Relaxed crystal structures

GaRh3O6 (R-3), relaxed in r2SCAN:
{"group": "R-3", "cell": {"a": 5.108, "c": 27.571}, "sites": [["Ga", "6c", 0, 0, 0.073], ["Rh", "6c", 0, 0, 0.1729], ["Rh", "6c", 0, 0, 0.3262], ["Rh", "6c", 0, 0, 0.4254], ["O", "18f", -0.0053, 0.2951, 0.1238], ["O", "18f", -0.0069, 0.6912, 0.3755]]}

Ga3RhO6 (C2/m), relaxed in r2SCAN:
{"group": "C2/m", "cell": {"a": 12.318, "b": 3.076, "c": 11.667, "beta": 102.99}, "sites": [["Ga", "4i", 0.0923, 0, 0.1541], ["Ga", "4i", 0.0878, 0, 0.647], ["Rh", "4i", 0.3415, 0, 0.0878], ["Ga", "4i", 0.3402, 0, 0.5906], ["O", "4i", 0.1654, 0, 0.8018], ["O", "4i", 0.1661, 0, 0.3087], ["O", "4i", 0.1721, 0, 0.0343], ["O", "4i", 0.1728, 0, 0.5323], ["O", "4i", 0.4894, 0, 0.8728], ["O", "4i", 0.4971, 0, 0.3785]]}

Ga3RhO6 (Cm), relaxed in r2SCAN:
{"group": "Cm", "cell": {"a": 12.307, "b": 3.078, "c": 5.829, "beta": 102.83}, "sites": [["Ga", "2a", 0.09, 0, 0.8], ["Ga", "2a", 0.9096, 0, 0.1988], ["Rh", "2a", 0.3372, 0, 0.67], ["Ga", "2a", 0.6549, 0, 0.3111], ["O", "2a", 0.1622, 0, 0.112], ["O", "2a", 0.831, 0, 0.8919], ["O", "2a", 0.1685, 0, 0.5593], ["O", "2a", 0.8225, 0, 0.4272], ["O", "2a", 0.4933, 0, 0.2585], ["O", "2a", 0.5072, 0, 0.7566]]}

Ga3RhO6 (P21/m), relaxed in r2SCAN:
{"group": "P2_1/m", "cell": {"a": 12.317, "b": 9.243, "c": 5.818, "beta": 102.95}, "sites": [["Rh", "2e", 0.0885, 0.25, 0.6685], ["Ga", "4f", 0.0924, 0.5836, 0.6852], ["Ga", "2e", 0.4052, 0.25, 0.3106], ["Rh", "4f", 0.4099, 0.5831, 0.328], ["Ga", "2e", 0.842, 0.25, 0.8023], ["Ga", "4f", 0.8414, 0.5844, 0.8006], ["Ga", "2e", 0.6615, 0.25, 0.2007], ["Ga", "4f", 0.661, 0.5824, 0.1999], ["O", "2e", 0.9158, 0.25, 0.114], ["O", "4f", 0.9156, 0.5797, 0.1117], ["O", "2e", 0.9202, 0.25, 0.5602], ["O", "4f", 0.9242, 0.5795, 0.566], ["O", "2e", 0.2433, 0.25, 0.2567], ["O", "4f", 0.2404, 0.583, 0.2435], ["O", "2e", 0.5833, 0.25, 0.8919], ["O", "4f", 0.5852, 0.5867, 0.8909], ["O", "2e", 0.5755, 0.25, 0.4308], ["O", "4f", 0.5792, 0.5878, 0.4369], ["O", "2e", 0.2577, 0.25, 0.7537], ["O", "4f", 0.2547, 0.5836, 0.7412]]}

Ga3IrO6 (P21/m), relaxed in r2SCAN:
{"group": "P2_1/m", "cell": {"a": 12.357, "b": 9.326, "c": 5.811, "beta": 102.38}, "sites": [["Ir", "2e", 0.0881, 0.25, 0.6671], ["Ga", "4f", 0.093, 0.5844, 0.6853], ["Ga", "2e", 0.4038, 0.25, 0.3091], ["Ir", "4f", 0.4089, 0.5823, 0.3264], ["Ga", "2e", 0.8413, 0.25, 0.804], ["Ga", "4f", 0.8416, 0.5848, 0.8019], ["Ga", "2e", 0.6628, 0.25, 0.2037], ["Ga", "4f", 0.6627, 0.5824, 0.2013], ["O", "2e", 0.9157, 0.25, 0.114], ["O", "4f", 0.9139, 0.5782, 0.1127], ["O", "2e", 0.9191, 0.25, 0.5593], ["O", "4f", 0.9251, 0.5788, 0.5668], ["O", "2e", 0.2419, 0.25, 0.256], ["O", "4f", 0.2388, 0.5825, 0.2397], ["O", "2e", 0.587, 0.25, 0.8948], ["O", "4f", 0.5878, 0.5886, 0.8932], ["O", "2e", 0.5752, 0.25, 0.4331], ["O", "4f", 0.5788, 0.5887, 0.4371], ["O", "2e", 0.2578, 0.25, 0.7529], ["O", "4f", 0.2549, 0.5837, 0.7387]]}

Pd3TeO6 (Ia-3), relaxed in r2SCAN:
{"group": "Ia-3", "cell": {"a": 9.968}, "sites": [["Te", "8b", 0.25, 0.25, 0.25], ["Pd", "24d", 0.9729, 0, 0.25], ["O", "48e", 0.3518, 0.1783, 0.4018]]}

Ga3RhO6 (P21/c), relaxed in r2SCAN:
{"group": "P2_1/a", "cell": {"a": 12.331, "b": 6.162, "c": 5.81, "beta": 102.98}, "sites": [["Rh", "4e", 0.0897, 0.3739, 0.6706], ["Ga", "4e", 0.0934, 0.8772, 0.6853], ["Ga", "4e", 0.8402, 0.3755, 0.803], ["Ga", "4e", 0.8405, 0.8727, 0.7986], ["O", "4e", 0.9161, 0.3689, 0.1123], ["O", "4e", 0.9151, 0.8798, 0.11], ["O", "4e", 0.9209, 0.368, 0.5632], ["O", "4e", 0.9232, 0.8818, 0.5645], ["O", "4e", 0.244, 0.3759, 0.2571], ["O", "4e", 0.2413, 0.876, 0.2451]]}

Ga3RhO6 (R-3), relaxed in r2SCAN:
{"group": "R-3", "cell": {"a": 5.035, "c": 27.091}, "sites": [["Rh", "6c", 0, 0, 0.077], ["Ga", "6c", 0, 0, 0.1788], ["Ga", "6c", 0, 0, 0.3217], ["Ga", "6c", 0, 0, 0.4248], ["O", "18f", 0.0046, 0.312, 0.1261], ["O", "18f", 0.0074, 0.7044, 0.3747]]}
